Relaxed point defects in MgHg4Se5 (I-4m2)

Each is one defect in a periodic cell, named by the atoms that it adds and removes. Nearby atoms may have rearranged, and its site needn't be the most stable one. Unless it was free, the lattice is the bulk crystal's, which may come from another functional.

One Mg vacancy (Hg20Mg4Se25), relaxed in r2SCAN+rVV10:
49
Lattice="8.6445 4.3223 0 4.3223 -8.6445 0 19.4502 -10.8056 -15.1893" pbc="T T T"
Mg 23.776 -15.184 -15.168
Mg 28.092 -10.749 -15.171
Se 23.765 -17.464 -13.968
Se 19.454 -12.793 -13.97
Se 23.763 -12.988 -13.782
Se 28.106 -12.944 -13.784
Se 23.772 -8.644 -13.771
Hg 21.467 -13.008 -12.359
Hg 26.07 -8.683 -12.378
Hg 17.432 -8.591 -12.353
Hg 21.472 -8.61 -12.381
Hg 25.936 -12.969 -12.247
Se 17.284 -10.803 -10.761
Se 21.611 -10.805 -10.754
Se 25.936 -10.783 -10.694
Se 17.283 -6.477 -10.699
Se 21.616 -6.51 -10.694
Hg 15.173 -10.838 -9.18
Hg 19.445 -10.817 -9.234
Hg 23.731 -10.778 -9.186
Hg 19.45 -6.465 -9.155
Hg 15.125 -6.487 -9.133
Se 15.144 -12.971 -7.573
Se 15.125 -8.666 -7.597
Se 19.424 -8.657 -7.615
Se 15.115 -4.303 -7.593
Se 19.475 -4.302 -7.596
Hg 8.612 -4.32 -6.056
Hg 17.299 -4.318 -6.052
Hg 17.28 -8.697 -6.005
Hg 12.984 -8.599 -5.989
Hg 12.981 -4.324 -5.956
Se 8.646 -6.48 -4.492
Se 17.27 -6.484 -4.506
Se 8.663 -2.165 -4.496
Se 12.972 -6.481 -4.425
Se 12.969 -2.163 -4.426
Hg 6.478 -2.162 -2.939
Hg 6.537 -6.631 -2.833
Hg 10.757 -6.335 -2.834
Hg 15.181 -6.346 -2.81
Hg 10.764 -2.3 -2.812
Se 6.504 -4.335 -1.407
Se 6.463 0.013 -1.409
Se 10.807 -0.001 -1.419
Se 6.313 -8.643 -1.219
Se 10.979 -4.325 -1.218
Mg 8.7 -4.319 -0.021
Mg 4.269 -0.003 -0.021

One interstitial Cu atom (CuHg20Mg5Se25), relaxed in r2SCAN+rVV10 with the lattice free:
51
Lattice="-4.3457 8.6876 0.0059 -6.5012 2.1703 -15.2007 -17.3549 -8.6942 -30.3954" pbc="T T T"
Hg -25.922 0.031 -42.661
Se -26.039 2.154 -41.076
Se -23.825 -0.019 -38.012
Hg -21.648 -4.383 -36.509
Hg -21.666 0.014 -36.45
Se -21.597 -2.2 -34.931
Se -21.769 2.18 -34.877
Hg -19.525 1.985 -33.561
Hg -19.531 -2.154 -33.245
Se -19.485 4.279 -31.784
Se -19.49 -4.332 -31.723
Se -19.488 0.044 -31.745
Mg -17.297 -4.353 -30.384
Mg -21.671 -0.001 -30.378
Mg -17.291 0.02 -30.392
Se -17.339 -6.52 -29.018
Se -17.263 -2.167 -29.037
Se -17.328 2.13 -28.952
Hg -15.112 -2.177 -27.372
Hg -19.512 2.135 -27.42
Se -15.214 -4.367 -25.906
Se -15.174 0.006 -25.893
Se -15.259 4.343 -25.908
Hg -13.089 -4.325 -24.316
Hg -17.359 -0.011 -24.346
Hg -13.02 0.001 -24.328
Se -12.991 -2.158 -22.786
Se -17.318 2.167 -22.815
Se -13 2.191 -22.81
Hg -15.149 2.161 -21.265
Hg -15.107 6.495 -21.315
Se -10.816 -0.001 -19.756
Se -10.922 -4.337 -19.718
Hg -13.032 4.343 -18.431
Hg -12.944 8.854 -18.356
Se -8.623 -2.112 -16.582
Se -8.648 2.114 -16.556
Cu -12.592 4.339 -15.814
Mg -10.821 2.062 -15.178
Mg -10.807 6.603 -15.16
Se -10.889 4.33 -13.907
Se -10.794 8.733 -13.769
Hg -8.619 -0.003 -12.234
Hg -8.565 4.339 -12.193
Se -8.722 6.537 -10.739
Hg -6.571 2.166 -9.206
Hg -6.567 6.524 -9.185
Se -6.464 4.338 -7.643
Hg -4.307 0.027 -6.12
Se -4.259 2.168 -4.509
Hg -2.186 2.17 -2.821

One interstitial H atom (HHg20Mg5Se25, charge +1), loosely relaxed in r2SCAN+rVV10:
51
Lattice="8.6445 4.3223 0 4.3223 -8.6445 0 2.1611 2.1611 -15.1893" pbc="T T T"
Mg 10.814 2.162 -15.186
Se 6.477 -4.322 -13.845
Se 10.792 -4.327 -13.835
Se 6.526 -0.005 -13.834
Se 10.816 -0.005 -13.824
Se 10.795 4.319 -13.808
Hg 8.618 -4.265 -12.311
Hg 4.36 -0.024 -12.34
Hg 8.673 0.014 -12.262
Hg 12.985 0.014 -12.296
Hg 8.61 4.313 -12.291
Se 4.409 2.169 -10.779
Se 4.264 -2.156 -10.73
Se 8.687 -2.156 -10.711
Se 12.919 -2.153 -10.723
Se 8.654 2.17 -10.707
Hg 2.21 1.57 -9.585
Hg 6.462 -2.051 -9.332
Hg 10.799 -2.156 -9.087
Hg 6.523 2.118 -9.139
Hg 10.781 2.144 -9.118
H 6.413 -5.231 -8.178
Se 10.791 -4.345 -7.619
Se 6.502 -0.019 -7.604
Se 10.791 0.002 -7.576
Se 2.148 -0.021 -7.543
Se 6.485 -3.977 -7.365
Hg 4.373 -0.011 -6.054
Hg 8.635 -0.005 -6.006
Hg 8.569 4.323 -6.021
Hg 8.791 -4.38 -5.9
Hg 4.185 -4.308 -5.901
Se 4.314 -6.501 -4.472
Se 8.649 -2.155 -4.469
Se 4.312 2.106 -4.454
Se 8.636 2.165 -4.491
Se 4.298 -2.118 -4.446
Hg 6.46 -6.472 -2.904
Hg 6.481 -2.155 -2.924
Hg 2.122 -2.138 -2.904
Hg 10.796 -2.149 -2.9
Hg 6.49 2.153 -2.915
Se 6.497 -4.314 -1.375
Se 10.812 -4.326 -1.378
Se 2.16 0.01 -1.357
Se 6.497 -0.002 -1.367
Se 10.808 0.016 -1.369
Mg 4.332 -4.317 -0.024
Mg 8.658 -4.322 -0.009
Mg 4.332 -0.004 -0.014
Mg 8.643 4.306 -0.005

One interstitial H atom (HHg20Mg5Se25, charge -1), relaxed in r2SCAN+rVV10:
51
Lattice="8.6445 4.3223 0 4.3223 -8.6445 0 2.1611 2.1611 -15.1893" pbc="T T T"
Mg 6.828 2.071 -14.977
Mg 10.411 2.072 -14.981
H 8.621 2.019 -13.96
Se 6.496 -4.387 -13.793
Se 10.762 -4.329 -13.765
Se 6.299 -0.172 -13.807
Se 10.937 -0.168 -13.812
Se 10.725 4.332 -13.764
Hg 8.61 0.544 -12.642
Hg 8.627 -4.165 -12.161
Hg 4.208 0.029 -12.186
Hg 13.022 0.032 -12.181
Hg 8.57 4.467 -12.182
Se 8.617 -1.869 -10.872
Se 4.321 2.226 -10.684
Se 4.282 -2.134 -10.629
Se 12.947 -2.092 -10.571
Se 8.61 2.262 -10.6
Hg 6.584 -2.128 -9.25
Hg 10.625 -2.167 -9.223
Hg 6.52 -6.474 -9.097
Hg 6.457 2.104 -9.076
Hg 10.762 2.122 -9.07
Se 6.456 -4.253 -7.615
Se 10.779 -4.296 -7.613
Se 10.772 -0.052 -7.564
Se 2.154 0.011 -7.562
Se 6.438 -0.039 -7.534
Hg 8.621 -4.329 -6.076
Hg 4.314 -4.367 -6.043
Hg 4.283 -0.045 -5.951
Hg 8.616 0.011 -5.998
Hg 8.607 4.39 -6.043
Se 4.205 -2.228 -4.456
Se 8.654 -2.19 -4.499
Se 4.229 2.183 -4.498
Se 8.715 2.209 -4.505
Se 4.284 -6.476 -4.413
Hg 6.479 2.199 -3.095
Hg 6.442 -2.259 -3.032
Hg 6.442 -6.596 -2.828
Hg 10.742 -2.109 -2.827
Hg 2.114 -2.184 -2.739
Se 6.458 -0.015 -1.63
Se 10.843 -4.374 -1.403
Se 6.429 -4.345 -1.36
Se 2.325 -0.023 -1.216
Se 10.577 -0.027 -1.225
Mg 4.212 -4.433 -0.031
Mg 8.65 -4.413 -0.046
Mg 0.051 -0.045 -0.005

One interstitial Na atom (Hg20Mg5NaSe25, charge +1), relaxed in r2SCAN+rVV10:
51
Lattice="8.6445 4.3223 0 4.3223 -8.6445 0 2.1611 2.1611 -15.1893" pbc="T T T"
Mg 10.827 -2.161 -15.166
Se 6.48 -4.324 -13.856
Se 10.828 -4.332 -13.803
Se 6.54 0.022 -13.82
Se 10.793 0.009 -13.804
Se 10.759 4.312 -13.809
Hg 4.332 -0.006 -12.379
Hg 8.642 -4.268 -12.319
Hg 12.974 -0.079 -12.312
Hg 8.66 0.019 -12.204
Hg 8.634 4.287 -12.203
Se 4.529 -2.169 -10.812
Se 4.122 2.158 -10.809
Se 8.665 -2.169 -10.699
Se 12.943 -2.169 -10.691
Se 8.641 2.155 -10.604
Hg 11.078 2.163 -9.358
Hg 6.205 2.19 -9.34
Hg 6.39 -6.513 -9.071
Hg 10.8 -2.161 -9.132
Hg 6.577 -2.117 -9.074
Se 6.487 -4.316 -7.59
Se 10.874 -4.35 -7.602
Se 2.12 -0.066 -7.585
Se 10.743 0.041 -7.615
Se 6.527 0.075 -7.586
Na 8.646 2.16 -7.594
Hg 8.688 -4.425 -6.107
Hg 4.284 -4.238 -6.113
Hg 4.326 -0.012 -6.079
Hg 8.657 -0.293 -5.853
Hg 8.652 4.587 -5.823
Se 8.64 2.15 -4.587
Se 4.316 -2.14 -4.503
Se 4.316 2.123 -4.502
Se 4.324 -6.285 -4.374
Se 8.633 -2.366 -4.376
Hg 2.125 -2.152 -2.992
Hg 6.501 2.156 -2.992
Hg 6.549 -6.485 -2.87
Hg 6.399 -2.164 -2.872
Hg 10.795 -2.157 -2.811
Se 10.816 -4.369 -1.373
Se 2.167 -0.03 -1.383
Se 6.496 0.024 -1.396
Se 10.8 0.054 -1.368
Se 6.5 -4.325 -1.338
Mg 4.322 -4.304 -0.001
Mg 0.011 -0.017 -0.007
Mg 4.336 0.011 -0.02
Mg 8.64 0 -0.001

One interstitial Li atom (Hg40LiMg10Se50, charge +1), relaxed in r2SCAN+rVV10:
101
Lattice="12.9668 -4.3223 0 -4.3223 -12.9668 0 2.1611 2.1611 -15.1893" pbc="T T T"
Mg 10.818 -10.685 -15.129
Mg 10.804 -2.25 -15.129
Se 6.456 -4.316 -13.852
Se 6.474 -12.993 -13.842
Se 10.807 -12.909 -13.843
Se 2.146 -8.62 -13.845
Se 6.443 -8.642 -13.849
Se 2.185 -4.294 -13.847
Se 2.197 0.032 -13.848
Se 6.495 0.014 -13.849
Se 10.797 -8.53 -13.709
Se 10.805 -4.407 -13.701
Hg 8.639 -12.965 -12.303
Hg 4.32 -12.935 -12.276
Hg -0.009 -8.687 -12.281
Hg 4.28 -8.681 -12.276
Hg 4.322 -4.332 -12.252
Hg 4.359 0.031 -12.277
Hg 8.474 -8.687 -12.181
Hg 0.14 -4.386 -12.186
Hg 8.483 -4.278 -12.172
Hg 13.131 -4.289 -12.172
Li 10.804 -6.48 -12.096
Se 8.647 -15.088 -10.684
Se 0.011 -10.811 -10.691
Se 4.318 -10.802 -10.692
Se 8.644 -10.841 -10.68
Se 0.009 -6.536 -10.684
Se 4.339 -6.498 -10.725
Se 4.298 -2.151 -10.734
Se 8.622 -2.112 -10.685
Se 8.634 -6.482 -10.642
Se 12.978 -6.494 -10.646
Hg 2.19 -6.519 -9.155
Hg 6.431 -2.121 -9.161
Hg -2.151 -10.766 -9.141
Hg 2.165 -10.815 -9.117
Hg 6.472 -10.842 -9.134
Hg 10.811 -10.804 -9.136
Hg 10.789 -2.162 -9.149
Hg 6.34 -6.471 -9.003
Hg 10.804 -6.476 -8.992
Hg 2.288 -2.153 -9.011
Se 2.147 -12.967 -7.571
Se 6.486 -12.982 -7.577
Se 2.191 -8.651 -7.581
Se 6.524 -8.674 -7.583
Se 10.817 -8.676 -7.555
Se -2.152 -8.632 -7.572
Se 2.152 -4.359 -7.593
Se 6.511 -4.272 -7.585
Se 10.819 -4.279 -7.555
Se 2.158 0.041 -7.576
Hg 4.326 -4.307 -6.061
Hg -0.007 -12.965 -6.001
Hg 4.322 -12.998 -6.036
Hg 8.65 -12.979 -6.025
Hg 0.024 -8.67 -6.044
Hg 4.364 -8.648 -6.035
Hg 8.666 -8.648 -5.984
Hg 0.003 -4.335 -5.996
Hg 8.663 -4.302 -5.995
Hg 12.979 -4.291 -5.993
Se -0.027 -10.8 -4.47
Se 4.296 -10.818 -4.51
Se 8.629 -10.822 -4.482
Se 0.023 -6.508 -4.493
Se 4.306 -6.473 -4.519
Se 8.648 -6.472 -4.487
Se 0.024 -2.155 -4.496
Se 4.334 -2.171 -4.485
Se 8.65 -2.153 -4.451
Se 8.632 -15.113 -4.448
Hg 6.434 -10.843 -2.962
Hg 10.817 -10.824 -2.98
Hg 6.448 -6.472 -2.976
Hg 10.828 -6.463 -2.956
Hg 6.476 -15.129 -2.872
Hg -2.177 -10.772 -2.893
Hg 2.143 -10.818 -2.948
Hg 2.169 -6.498 -2.921
Hg 2.178 -2.157 -2.929
Hg 6.479 -2.186 -2.907
Se -2.156 -12.959 -1.378
Se 2.168 -12.97 -1.381
Se 2.181 -8.658 -1.382
Se 6.48 -8.649 -1.435
Se 10.822 -8.646 -1.431
Se 6.505 -4.352 -1.362
Se 2.16 -4.323 -1.386
Se 6.51 -12.948 -1.339
Se -2.169 -8.607 -1.348
Se 10.79 -4.34 -1.347
Mg 8.65 -8.623 -0.094
Mg 8.649 -17.24 -0.012
Mg 4.328 -12.981 -0.011
Mg 0.008 -12.946 -0.018
Mg 0.017 -8.617 -0.024
Mg 4.356 -8.641 -0.03
Mg -0.014 -4.29 -0.029
Mg 4.325 -4.31 -0.028

One interstitial Cu atom (CuHg40Mg10Se50, charge +1), relaxed in r2SCAN+rVV10:
101
Lattice="12.9668 -4.3223 0 -4.3223 -12.9668 0 2.1611 2.1611 -15.1893" pbc="T T T"
Mg -2.155 -10.794 -15.161
Mg 2.165 -10.791 -15.165
Mg 6.479 -10.805 -15.171
Mg 10.759 -10.796 -15.175
Mg 2.2 -6.468 -15.178
Mg 6.483 -6.472 -15.183
Mg 10.758 -6.466 -15.177
Mg 2.227 -2.146 -15.174
Mg 6.494 -2.136 -15.176
Mg 10.803 -2.15 -15.166
Cu 12.954 -8.535 -14.838
Se 6.472 -12.958 -13.797
Se 10.795 -12.949 -13.807
Se 2.15 -8.622 -13.809
Se 6.476 -8.632 -13.809
Se 10.74 -8.632 -13.779
Se 2.205 -4.309 -13.776
Se 6.48 -4.309 -13.814
Se 10.805 -4.316 -13.808
Se 2.168 0.006 -13.807
Se 6.489 0.015 -13.8
Hg 8.633 -12.982 -12.252
Hg -0.014 -8.67 -12.257
Hg 8.656 -4.286 -12.252
Hg 12.973 -4.303 -12.261
Hg 4.33 0.011 -12.252
Hg 4.319 -12.968 -12.234
Hg 4.294 -8.673 -12.249
Hg -0.023 -4.329 -12.075
Hg 4.506 -4.343 -12.068
Hg 8.429 -8.611 -12.038
Se 8.639 -15.13 -10.687
Se -0.009 -10.807 -10.684
Se 4.314 -10.809 -10.683
Se 8.642 -10.838 -10.668
Se -0.01 -6.529 -10.663
Se 4.307 -6.533 -10.656
Se 12.971 -6.44 -10.669
Se 8.639 -2.156 -10.677
Se 4.323 -2.128 -10.668
Se 8.651 -6.415 -10.643
Hg -2.17 -10.812 -9.135
Hg 2.147 -10.815 -9.135
Hg 6.457 -10.815 -9.12
Hg 10.788 -10.802 -9.101
Hg 2.139 -6.48 -9.089
Hg 6.469 -6.464 -9.082
Hg 10.827 -6.459 -9.089
Hg 10.808 -2.165 -9.133
Hg 2.17 -2.142 -9.108
Hg 6.496 -2.146 -9.11
Se 2.148 -12.956 -7.567
Se 6.466 -12.974 -7.582
Se 10.795 -12.973 -7.58
Se 2.16 -8.656 -7.582
Se 6.472 -8.648 -7.585
Se 10.809 -8.636 -7.574
Se 2.178 -4.308 -7.578
Se 6.497 -4.304 -7.559
Se 10.822 -4.304 -7.551
Se 2.156 0.012 -7.561
Hg 4.311 -12.98 -6.02
Hg 8.626 -12.998 -6.045
Hg -0.008 -12.946 -6.005
Hg -0.008 -8.666 -6.045
Hg 4.312 -8.647 -6.019
Hg 8.634 -8.622 -6.048
Hg 0.012 -4.292 -6.043
Hg 4.33 -4.3 -6.01
Hg 8.66 -4.328 -6
Hg 12.977 -4.312 -5.985
Se 4.303 -10.81 -4.485
Se 8.575 -10.806 -4.515
Se 0.054 -6.478 -4.513
Se 4.328 -6.477 -4.49
Se 8.649 -6.5 -4.456
Se 8.634 -2.165 -4.464
Se 4.326 -2.142 -4.466
Se 8.643 -15.111 -4.441
Se -0.022 -10.783 -4.449
Se 0.004 -2.168 -4.449
Hg 10.796 -10.79 -3.138
Hg 6.465 -15.148 -2.913
Hg -2.171 -10.779 -2.883
Hg 2.152 -10.815 -2.919
Hg 6.44 -10.813 -2.914
Hg 2.188 -6.475 -2.917
Hg 6.471 -6.468 -2.922
Hg 10.807 -6.452 -2.918
Hg 6.477 -2.155 -2.904
Hg 2.175 -2.125 -2.909
Se 6.462 -12.976 -1.371
Se 2.173 -8.643 -1.375
Se 6.469 -8.639 -1.379
Se 2.189 -4.305 -1.379
Se 6.49 -4.322 -1.356
Se 2.158 -12.959 -1.349
Se -2.16 -12.94 -1.339
Se 10.815 -8.738 -1.323
Se -2.167 -8.518 -1.323
Se 10.809 -4.332 -1.334

One interstitial F atom (FHg20Mg5Se25, charge +1), loosely relaxed in r2SCAN+rVV10:
51
Lattice="8.6445 4.3223 0 4.3223 -8.6445 0 2.1611 2.1611 -15.1893" pbc="T T T"
Mg 15.118 -2.164 -15.176
Se 10.795 -4.311 -13.855
Se 6.492 -4.314 -13.82
Se 6.548 0.013 -13.84
Se 10.796 0.004 -13.839
Se 10.792 4.323 -13.8
Hg 4.375 0.004 -12.363
Hg 8.651 -4.243 -12.303
Hg 12.968 0.006 -12.328
Hg 8.593 4.286 -12.3
Hg 8.677 0.062 -12.246
Se 4.231 -2.157 -10.771
Se 12.902 -2.161 -10.751
Se 4.4 2.175 -10.774
Se 8.751 -2.135 -10.712
Se 8.623 2.177 -10.66
Hg 2.183 1.53 -9.637
Hg 6.467 -2.193 -9.47
Hg 10.856 -2.291 -9.057
Hg 6.465 1.947 -9.117
Hg 10.781 1.994 -9.12
F 6.441 -5.533 -7.629
Se 10.767 -4.46 -7.603
Se 6.523 -0.189 -7.573
Se 2.175 -0.111 -7.619
Se 10.825 -0.097 -7.548
Se 6.491 -3.75 -7.217
Hg 4.347 0.132 -6.11
Hg 8.632 4.42 -6.122
Hg 8.658 0.133 -5.995
Hg 8.887 -4.116 -5.785
Hg 4.102 -4.048 -5.778
Se 4.338 -6.399 -4.57
Se 4.29 2.233 -4.521
Se 8.623 2.284 -4.498
Se 8.7 -1.967 -4.342
Se 4.251 -1.905 -4.345
Hg 6.446 -6.45 -2.964
Hg 6.442 2.18 -2.957
Hg 6.469 -2.121 -2.892
Hg 10.937 -2.118 -2.875
Hg 2.037 -2.1 -2.835
Se 6.498 -4.305 -1.4
Se 10.825 -4.303 -1.392
Se 6.499 0.064 -1.368
Se 10.832 0.047 -1.342
Se 2.142 0.081 -1.348
Mg 4.36 -4.31 -0.007
Mg 8.661 -4.305 -0.036
Mg 4.328 0.011 -0.029
Mg 8.657 0.014 -0.002

One interstitial F atom (FHg20Mg5Se25, atomic moments summing to 0.7 μB), loosely relaxed in r2SCAN+rVV10:
51
Lattice="8.6445 4.3223 0 4.3223 -8.6445 0 2.1611 2.1611 -15.1893" pbc="T T T"
Mg 6.467 2.23 -15.182
Mg 10.808 2.174 -15.179
Se 6.53 -4.293 -13.855
Se 10.81 -4.272 -13.768
Se 10.867 0.012 -13.804
Se 6.465 0.051 -13.817
Se 10.768 4.363 -13.828
Hg 13.073 0.072 -12.279
Hg 8.67 0.157 -12.338
Hg 4.296 0.255 -12.302
Hg 8.627 -4.207 -12.223
Hg 8.653 4.548 -12.207
Se 4.191 -2.049 -10.816
Se 8.716 -2.02 -10.734
Se 8.596 2.259 -10.731
Se 13.024 -2.028 -10.571
Se 4.27 2.274 -10.612
Hg 6.414 -1.945 -9.463
Hg 10.727 1.579 -9.319
Hg 2.172 1.463 -9.188
Hg 10.809 -2.407 -9.098
Hg 6.487 2.036 -9.105
Se 6.542 -4.003 -7.702
Se 2.111 -0.552 -7.592
Se 10.779 -4.454 -7.51
Se 10.808 -0.223 -7.497
Se 6.439 -0.066 -7.544
F 6.888 -6.229 -7.032
Hg 4.468 -4.046 -6.127
Hg 4.132 0.34 -6.145
Hg 8.718 4.569 -6.102
Hg 8.578 -4.1 -5.972
Hg 8.613 0.168 -5.976
Se 4.363 -6.29 -4.573
Se 4.274 -1.968 -4.519
Se 4.363 2.308 -4.467
Se 8.625 2.325 -4.494
Se 8.638 -2.004 -4.395
Hg 6.489 -6.498 -2.976
Hg 2.147 -2.185 -2.965
Hg 6.379 -2.165 -2.969
Hg 10.902 -2.147 -2.974
Hg 6.514 2.112 -2.906
Se 6.471 -4.308 -1.388
Se 10.792 -4.291 -1.405
Se 2.158 0.022 -1.388
Se 10.803 0.018 -1.374
Se 6.476 0 -1.336
Mg 4.319 -4.265 -0.023
Mg 8.634 -4.296 -0.019
Mg 12.95 -4.301 -0.046

One interstitial F atom (FHg40Mg10Se50, charge -1), relaxed in r2SCAN+rVV10:
101
Lattice="12.9668 -4.3223 0 -4.3223 -12.9668 0 2.1611 2.1611 -15.1893" pbc="T T T"
Mg 11.309 -6.466 -14.989
Mg 1.672 -2.161 -14.985
F 12.972 -6.479 -14.023
Se 6.507 -12.923 -13.819
Se 10.803 -12.947 -13.814
Se 2.145 -8.661 -13.825
Se 10.761 -8.72 -13.802
Se 6.479 -8.626 -13.803
Se 2.195 -4.423 -13.804
Se 6.484 -4.312 -13.825
Se 10.789 -4.207 -13.795
Se 6.495 0.008 -13.818
Se 2.186 0.102 -13.806
Hg 4.346 -12.992 -12.262
Hg 4.296 -8.627 -12.252
Hg -0.008 -4.442 -12.306
Hg 4.331 -4.323 -12.251
Hg 8.646 -4.328 -12.266
Hg 12.977 -4.24 -12.263
Hg 4.322 -0.008 -12.266
Hg 8.655 -12.944 -12.228
Hg -0.009 -8.641 -12.24
Hg 8.636 -8.627 -12.227
Se 12.972 -6.503 -10.782
Se 8.646 -15.083 -10.652
Se 0.032 -10.809 -10.695
Se 4.332 -10.812 -10.714
Se 8.634 -10.788 -10.663
Se 4.343 -6.483 -10.685
Se 8.668 -6.466 -10.678
Se 4.299 -2.156 -10.702
Se 8.61 -2.163 -10.689
Se 0.002 -6.521 -10.637
Hg -2.128 -10.762 -9.158
Hg 10.897 -6.478 -9.18
Hg 2.082 -2.191 -9.183
Hg 10.775 -2.188 -9.158
Hg 2.187 -10.836 -9.14
Hg 6.462 -10.773 -9.115
Hg 10.789 -10.796 -9.109
Hg 2.183 -6.453 -9.126
Hg 6.51 -6.507 -9.131
Hg 6.438 -2.112 -9.138
Se 2.206 0.002 -7.655
Se 6.437 -12.977 -7.618
Se 2.232 -8.652 -7.609
Se -2.15 -8.64 -7.562
Se 10.824 -8.62 -7.583
Se 2.191 -4.309 -7.572
Se 6.435 -4.306 -7.617
Se 10.81 -4.331 -7.594
Se 2.158 -12.959 -7.537
Se 6.483 -8.633 -7.549
Hg 8.596 -13.023 -6.093
Hg 0.069 -8.701 -6.091
Hg 8.607 -4.276 -6.105
Hg 13.028 -4.299 -6.116
Hg -0.035 -13.038 -6.001
Hg 4.336 -12.918 -5.979
Hg 4.323 -8.592 -5.961
Hg 8.686 -8.636 -6.003
Hg 4.339 -4.359 -5.973
Hg 0.009 -4.336 -6.012
Se 8.585 -10.851 -4.553
Se 8.636 -15.147 -4.506
Se 0.015 -10.828 -4.501
Se 0.087 -6.538 -4.54
Se 8.553 -6.429 -4.541
Se 8.624 -2.157 -4.494
Se 0.062 -2.122 -4.548
Se 4.396 -10.771 -4.429
Se 4.32 -6.473 -4.367
Se 4.238 -2.194 -4.422
Hg 10.811 -10.903 -3.124
Hg 10.79 -6.387 -3.131
Hg -2.164 -10.796 -2.962
Hg 2.178 -10.8 -2.95
Hg 6.47 -15.134 -2.942
Hg 6.45 -2.179 -2.948
Hg 6.554 -10.67 -2.814
Hg 6.514 -6.592 -2.806
Hg 2.117 -6.374 -2.807
Hg 2.072 -2.28 -2.791
Se 10.817 -8.643 -1.784
Se -2.157 -12.956 -1.399
Se 2.176 -12.969 -1.385
Se 6.496 -12.96 -1.408
Se 2.234 -8.651 -1.379
Se -2.132 -8.633 -1.407
Se 6.437 -4.319 -1.366
Se 10.797 -4.336 -1.401
Se 6.715 -8.637 -1.167
Se 1.943 -4.33 -1.161
Mg 8.65 -17.244 -0.028
Mg 0.003 -12.971 -0.02
Mg 8.657 -12.976 -0.036
Mg 4.345 -12.93 -0.012
Mg 0.051 -8.682 -0.038
Mg 4.411 -8.638 -0.003
Mg 4.252 -4.31 -0.007
Mg 8.623 -4.263 -0.024

One interstitial S atom (Hg20Mg5SSe25, charge -2), loosely relaxed in r2SCAN+rVV10:
51
Lattice="8.6445 4.3223 0 4.3223 -8.6445 0 2.1611 2.1611 -15.1893" pbc="T T T"
Mg 6.663 2.115 -15.023
Mg 10.593 2.208 -15.022
Se 10.625 -4.179 -13.896
Se 6.295 -0.232 -13.884
Se 11.018 -0.147 -13.915
Se 6.481 -4.321 -13.835
Se 10.961 4.542 -13.849
S 8.628 2.137 -13.601
Hg 8.622 -4.236 -12.27
Hg 8.659 -0.027 -12.339
Hg 8.654 4.271 -12.265
Hg 12.995 -0.069 -12.249
Hg 4.325 0.005 -12.175
Se 12.986 -2.253 -10.711
Se 4.234 -2.207 -10.662
Se 8.606 -2.073 -10.7
Se 4.421 2.227 -10.671
Se 8.681 2.123 -10.334
Hg 6.553 -6.494 -9.237
Hg 6.406 -2.051 -9.196
Hg 10.798 -2.15 -9.219
Hg 6.522 2.167 -8.978
Hg 10.806 2.198 -8.921
Se 6.428 -4.294 -7.693
Se 10.875 -0.08 -7.552
Se 10.763 -4.231 -7.548
Se 6.426 -0.033 -7.475
Se 2.229 0.117 -7.524
Hg 8.534 -4.313 -6.126
Hg 8.684 -0.011 -6.066
Hg 8.643 4.418 -6.094
Hg 4.383 -4.45 -6.011
Hg 4.305 -0.042 -5.869
Se 8.765 2.207 -4.606
Se 4.212 -2.266 -4.498
Se 8.653 -2.189 -4.549
Se 4.295 2.231 -4.53
Se 4.336 -6.515 -4.386
Hg 6.445 -2.121 -3.076
Hg 6.572 2.164 -3.143
Hg 6.548 -6.466 -2.855
Hg 10.735 -2.175 -2.897
Hg 2.115 -2.166 -2.8
Se 6.459 0.042 -1.643
Se 10.883 -4.397 -1.466
Se 6.416 -4.241 -1.441
Se 2.325 0.024 -1.357
Se 10.608 -0.042 -1.365
Mg 8.656 -4.332 -0.162
Mg 4.423 -8.564 -0.089
Mg 4.199 -4.416 -0.113

One interstitial S atom (Hg20Mg5SSe25), relaxed in r2SCAN+rVV10:
51
Lattice="8.6445 4.3223 0 4.3223 -8.6445 0 2.1611 2.1611 -15.1893" pbc="T T T"
Mg 6.483 -6.443 -15.128
Mg 10.782 -2.082 -15.122
Mg 6.565 -2.024 -15.09
Mg 10.752 2.138 -15.086
Mg 6.219 2.193 -14.895
Se 6.533 -4.259 -13.79
Se 10.805 4.349 -13.78
Se 10.719 -4.216 -13.717
Se 10.954 -0.008 -13.658
Se 6.351 -0.009 -13.538
Hg 8.712 -0.075 -12.282
Hg 8.622 4.24 -12.29
Hg 8.586 -4.324 -12.1
Hg 13.114 -0.098 -12.136
Hg 4.176 -0.116 -12.027
Se 8.644 2.114 -10.711
Se 4.297 -2.268 -10.558
Se 12.997 -2.262 -10.647
Se 8.622 -2.146 -10.6
Se 4.27 2.141 -10.61
Hg 6.49 2.146 -9.179
Hg 6.463 -2.059 -9.058
Hg 10.823 -2.14 -9.137
Hg 10.716 2.197 -9.091
Hg 6.435 -6.43 -9.037
Se 10.936 -4.34 -7.63
Se 2.23 0.014 -7.553
Se 10.83 0.007 -7.584
Se 6.47 -4.263 -7.539
Se 6.524 0.064 -7.498
Hg 8.752 -4.472 -6.214
Hg 4.312 -4.36 -5.994
Hg 4.384 -0.076 -5.965
Hg 8.731 0.036 -5.974
Hg 8.745 4.308 -6.01
Se 8.856 -2.275 -4.651
Se 4.143 2.163 -4.512
Se 8.598 2.2 -4.453
Se 4.306 -6.502 -4.442
Se 4.184 -2.201 -4.419
Hg 6.568 -2.309 -3.398
Hg 6.21 2.513 -2.994
Hg 10.8 -1.999 -2.864
Hg 6.372 -6.335 -2.789
Hg 1.998 -2.187 -2.784
Se 7.17 0.137 -2.19
Se 6.508 -4.139 -1.379
Se 2.127 0.056 -1.351
Se 10.79 -4.203 -1.29
Se 10.86 0.033 -1.204
S 6.24 -0.691 -0.319
